Relaxed crystal structures

CdS2 (Pa-3), relaxed in HSE06:
{"group": "Pa-3", "cell": {"a": 6.351}, "sites": [["Cd", "4a", 0, 0, 0], ["S", "8c", 0.4058, 0.4058, 0.4058]]}

LiCdInS2 (P3m1), relaxed in HSE06:
{"group": "P3m1", "cell": {"a": 4.197, "c": 7.947}, "sites": [["In", "1a", 0, 0, 0], ["S", "1b", "1/3", "2/3", 0.2285], ["S", "1c", "2/3", "1/3", 0.6434], ["Cd", "1b", "1/3", "2/3", 0.5606], ["Li", "1c", "2/3", "1/3", 0.3173]]}

YCd2InS4 (P-3m1), relaxed in HSE06:
{"group": "P-3m1", "cell": {"a": 4.087, "c": 14.291}, "sites": [["Y", "1a", 0, 0, 0], ["In", "1b", 0, 0, 0.5], ["S", "2d", "1/3", "2/3", 0.0986], ["Cd", "2d", "1/3", "2/3", 0.2761], ["S", "2d", "2/3", "1/3", 0.346]]}

LuCd2InS4 (P-3m1), relaxed in HSE06:
{"group": "P-3m1", "cell": {"a": 4.046, "c": 14.317}, "sites": [["Lu", "1a", 0, 0, 0], ["In", "1b", 0, 0, 0.5], ["S", "2d", "1/3", "2/3", 0.0964], ["Cd", "2d", "1/3", "2/3", 0.2736], ["S", "2d", "2/3", "1/3", 0.3453]]}

YCd2GaS4 (P-3m1), relaxed in HSE06:
{"group": "P-3m1", "cell": {"a": 4.078, "c": 13.782}, "sites": [["Y", "1a", 0, 0, 0], ["Cd", "2d", "1/3", "2/3", 0.2865], ["Ga", "1b", 0, 0, 0.5], ["S", "2d", "1/3", "2/3", 0.1025], ["S", "2d", "1/3", "2/3", 0.6401]]}

CdS (Fm-3m), relaxed in HSE06:
{"group": "Fm-3m", "cell": {"a": 5.453}, "sites": [["Cd", "4a", 0, 0, 0], ["S", "4b", 0.5, 0.5, 0.5]]}

Cd2InAlS4 (I-42m), relaxed in HSE06:
{"group": "I-42m", "cell": {"a": 6.478, "c": 9.636}, "sites": [["In", "2a", 0, 0, 0], ["Al", "2b", 0, 0, 0.5], ["Cd", "4d", 0, 0.5, 0.25], ["S", "8i", 0.2012, 0.2012, 0.3664]]}

YCd2InS4 (R-3m), relaxed in HSE06:
{"group": "R-3m", "cell": {"a": 4.094, "c": 42.697}, "sites": [["Y", "3a", 0, 0, 0], ["In", "3b", 0, 0, 0.5], ["S", "6c", 0, 0, 0.3005], ["Cd", "6c", 0, 0, 0.2412], ["S", "6c", 0, 0, 0.1154]]}

Li3Cd2InS4 (P-3m1), relaxed in HSE06:
{"group": "P-3m1", "cell": {"a": 4.081, "c": 14.613}, "sites": [["In", "1a", 0, 0, 0], ["Li", "1b", 0, 0, 0.5], ["S", "2d", "1/3", "2/3", 0.1518], ["Li", "2d", "2/3", "1/3", 0.1756], ["Cd", "2d", "1/3", "2/3", 0.3236], ["S", "2d", "2/3", "1/3", 0.3943]]}
